Relaxed structures: P63mc ZnS(0001)A [4H polytype] on Fd-3m C(111)

4 cells of ZnS(0001)A on 9 of C(111), with [2-1-10] along [10-1]; the film is strained by −0.6% and −0.6% in the plane and +0.4% along its normal. The learned potential PET-MAD placed the film on the substrate, for up to three pairs of terminations. DFT then relaxed up to 6 Å on each side of the interface, with the rest of the substrate held and the rest of the film rigid, and the same atoms of each slab alone.

The slab of Fd-3m C(111) alone (126 C and 9 H atoms), relaxed in r2SCAN+rVV10:
135
Lattice="7.5494 0 0 -3.7747 6.5379 0 0 0 28" pbc="T T F"
H 1.26 0.726 7.018
H 3.776 0.726 7.018
H 6.293 0.726 7.018
H 0.002 2.905 7.018
H 2.518 2.905 7.018
H 5.035 2.905 7.018
H -1.257 5.085 7.018
H 1.26 5.085 7.018
H 3.776 5.085 7.018
C 1.259 0.726 8.118
C 3.775 0.726 8.118
C 6.292 0.726 8.118
C 0 2.905 8.118
C 2.517 2.905 8.118
C 5.033 2.905 8.118
C -1.258 5.085 8.118
C 1.259 5.085 8.118
C 3.775 5.085 8.118
C 0.001 1.452 8.602
C 2.517 1.452 8.602
C 5.034 1.452 8.602
C -1.258 3.631 8.602
C 1.259 3.631 8.602
C 3.775 3.631 8.602
C -2.516 5.811 8.602
C 0.001 5.811 8.602
C 2.517 5.811 8.602
C 0 1.452 10.144
C 2.517 1.452 10.144
C 5.033 1.452 10.144
C -1.258 3.632 10.144
C 1.258 3.632 10.144
C 3.775 3.632 10.144
C -2.516 5.811 10.144
C 0 5.811 10.144
C 2.517 5.811 10.144
C 0 0 10.657
C 2.517 0 10.657
C 5.033 0 10.657
C -1.258 2.179 10.657
C 1.259 2.179 10.657
C 3.775 2.179 10.657
C -2.516 4.358 10.657
C 0 4.358 10.657
C 2.517 4.358 10.657
C 0 0 12.194
C 2.517 0 12.194
C 5.033 0 12.194
C -1.258 2.179 12.194
C 1.258 2.179 12.194
C 3.775 2.179 12.194
C -2.517 4.359 12.194
C 0 4.359 12.194
C 2.516 4.359 12.194
C 1.258 0.726 12.708
C 3.775 0.726 12.708
C 6.291 0.726 12.708
C 0 2.906 12.708
C 2.516 2.906 12.708
C 5.033 2.906 12.708
C -1.258 5.085 12.708
C 1.258 5.085 12.708
C 3.775 5.085 12.708
C 1.258 0.726 14.249
C 3.775 0.726 14.249
C 6.291 0.726 14.249
C 0 2.906 14.249
C 2.516 2.906 14.249
C 5.033 2.906 14.249
C -1.258 5.085 14.249
C 1.258 5.085 14.249
C 3.775 5.085 14.249
C 0 1.453 14.762
C 2.517 1.453 14.762
C 5.033 1.453 14.762
C -1.258 3.632 14.762
C 1.258 3.632 14.762
C 3.775 3.632 14.762
C -2.517 5.811 14.762
C 0 5.811 14.762
C 2.517 5.811 14.762
C 0 1.453 16.303
C 2.517 1.453 16.303
C 5.033 1.453 16.303
C -1.258 3.632 16.303
C 1.258 3.632 16.303
C 3.775 3.632 16.303
C -2.517 5.811 16.303
C 0 5.811 16.303
C 2.517 5.811 16.303
C 0 0 16.817
C 2.517 0 16.817
C 5.033 0 16.817
C -1.258 2.179 16.817
C 1.258 2.179 16.817
C 3.775 2.179 16.817
C -2.517 4.359 16.817
C 0 4.359 16.817
C 2.516 4.359 16.817
C 0.002 0.002 18.375
C -1.257 2.176 18.374
C 1.257 2.182 18.374
C 3.774 2.18 18.374
C 0.002 4.359 18.373
C 2.518 4.36 18.374
C 5.032 4.359 18.374
C -1.257 6.536 18.373
C 1.257 6.536 18.373
C 1.26 0.729 18.853
C 3.774 0.727 18.851
C 6.29 0.724 18.855
C -0.001 2.907 18.854
C 2.516 2.908 18.855
C 5.035 2.905 18.852
C -1.258 5.083 18.854
C 1.26 5.084 18.856
C 3.775 5.087 18.854
C 1.259 0.724 20.545
C 3.776 0.727 20.541
C 6.294 0.727 20.543
C 0 2.906 20.542
C 2.519 2.904 20.544
C 5.034 2.904 20.545
C -1.256 5.084 20.542
C 1.259 5.083 20.546
C 3.774 5.085 20.547
C 0.003 1.453 20.809
C 2.517 1.452 20.807
C 5.035 1.451 20.807
C -1.258 3.632 20.809
C 1.261 3.63 20.809
C 3.776 3.632 20.809
C -2.515 5.809 20.809
C 0.002 5.812 20.808
C 2.517 5.812 20.81

The strained slab of P63mc ZnS(0001)A [4H polytype] alone (32 S and 32 Zn atoms), relaxed in r2SCAN+rVV10:
64
Lattice="7.5494 0 0 -3.7747 6.5379 0 0 0 38.4" pbc="T T F"
S 0.778 6.256 7.007
Zn 2.894 0.676 8.454
Zn 6.212 0.675 8.454
Zn 0.779 4.34 8.454
S 0.778 1.897 8.935
Zn 4.554 4.077 9.355
S 4.554 1.891 9.588
S -1.102 5.17 9.588
S 2.66 5.169 9.589
Zn 0.779 1.896 11.401
Zn 4.554 1.91 11.893
Zn -1.119 5.159 11.893
Zn 2.678 5.159 11.894
S -1.04 2.947 12.545
S 2.598 2.947 12.545
S -2.995 6.333 12.545
S 0.779 6.255 12.609
Zn -1.107 2.984 14.889
Zn 2.668 2.984 14.889
Zn -2.994 6.253 14.889
Zn 0.781 6.253 14.889
S 0.781 1.894 15.683
S 4.555 1.894 15.683
S -1.107 5.163 15.683
S 2.668 5.163 15.683
Zn 0.78 1.894 18.005
Zn 4.555 1.894 18.005
Zn -1.107 5.163 18.005
Zn 2.668 5.163 18.005
S 2.668 0.804 18.798
S 6.443 0.804 18.798
S 0.781 4.073 18.798
S 4.555 4.073 18.798
Zn 2.668 0.805 21.128
Zn 6.443 0.805 21.128
Zn 0.781 4.074 21.128
Zn 4.555 4.074 21.128
S 0.781 1.894 21.922
S 4.555 1.894 21.922
S -1.107 5.163 21.922
S 2.668 5.163 21.922
Zn 0.78 1.895 24.244
Zn 4.555 1.895 24.244
Zn -1.107 5.163 24.244
Zn 2.668 5.163 24.244
S -1.107 2.984 25.037
S 2.668 2.984 25.037
S -2.994 6.253 25.037
S 0.781 6.253 25.037
Zn -1.11 3.007 27.367
Zn 2.665 2.987 27.357
Zn -2.978 6.245 27.367
Zn 0.762 6.248 27.367
S -1.107 5.166 28.142
S 0.762 1.888 28.163
S 4.567 1.889 28.165
S 2.665 5.184 28.164
Zn 1.156 2.118 30.426
Zn 4.177 2.118 30.429
Zn 2.667 4.736 30.428
Zn -1.107 5.171 30.483
S 2.667 0.769 31.375
S 0.746 4.1 31.368
S 4.591 4.101 31.372

The strained slab of P63mc ZnS(0001)A [4H polytype] alone (32 S and 32 Zn atoms), relaxed in r2SCAN+rVV10:
64
Lattice="7.5494 0 0 -3.7747 6.5379 0 0 0 38.4" pbc="T T F"
S 3.781 2.766 6.996
Zn 3.78 0.853 8.444
Zn -2.112 3.723 8.444
Zn 2.124 3.723 8.444
S 0.005 4.945 8.927
Zn 0.005 0.589 9.381
S 1.902 1.683 9.585
S 5.657 1.683 9.586
S 3.781 4.936 9.584
Zn 0.006 4.945 11.391
Zn 1.927 1.696 11.895
Zn 5.634 1.695 11.896
Zn 3.781 4.907 11.894
S 3.78 0.504 12.55
S 0.006 0.586 12.612
S -1.81 3.897 12.55
S 1.822 3.897 12.55
Zn 0.007 0.585 14.889
Zn 3.781 0.585 14.889
Zn -1.881 3.854 14.889
Zn 1.894 3.854 14.889
S 0.007 2.764 15.683
S 3.781 2.764 15.683
S -1.881 6.033 15.683
S 1.894 6.033 15.683
Zn 0.007 2.764 18.013
Zn 3.782 2.764 18.013
Zn -1.88 6.033 18.013
Zn 1.894 6.033 18.013
S 0.007 0.585 18.806
S 3.782 0.585 18.806
S -1.88 3.854 18.806
S 1.894 3.854 18.806
Zn 0.007 0.585 21.128
Zn 3.781 0.585 21.128
Zn -1.881 3.854 21.128
Zn 1.894 3.854 21.128
S 1.894 1.675 21.922
S 5.669 1.675 21.922
S 0.007 4.944 21.922
S 3.781 4.944 21.922
Zn 1.894 1.675 24.251
Zn 5.669 1.675 24.251
Zn 0.007 4.944 24.251
Zn 3.782 4.944 24.251
S 0.007 0.585 25.045
S 3.782 0.585 25.045
S -1.88 3.854 25.045
S 1.894 3.854 25.045
Zn 0.005 0.601 27.366
Zn 3.78 0.588 27.38
Zn -1.869 3.851 27.366
Zn 1.881 3.85 27.366
S 0.006 2.768 28.134
S 3.78 2.765 28.169
S -1.88 6.038 28.172
S 1.891 6.037 28.171
Zn 3.777 3.2 30.441
Zn -2.258 5.823 30.443
Zn 2.27 5.822 30.442
Zn 0.004 2.772 30.484
S 0.005 0.635 31.384
S -1.848 3.838 31.384
S 1.854 3.839 31.383
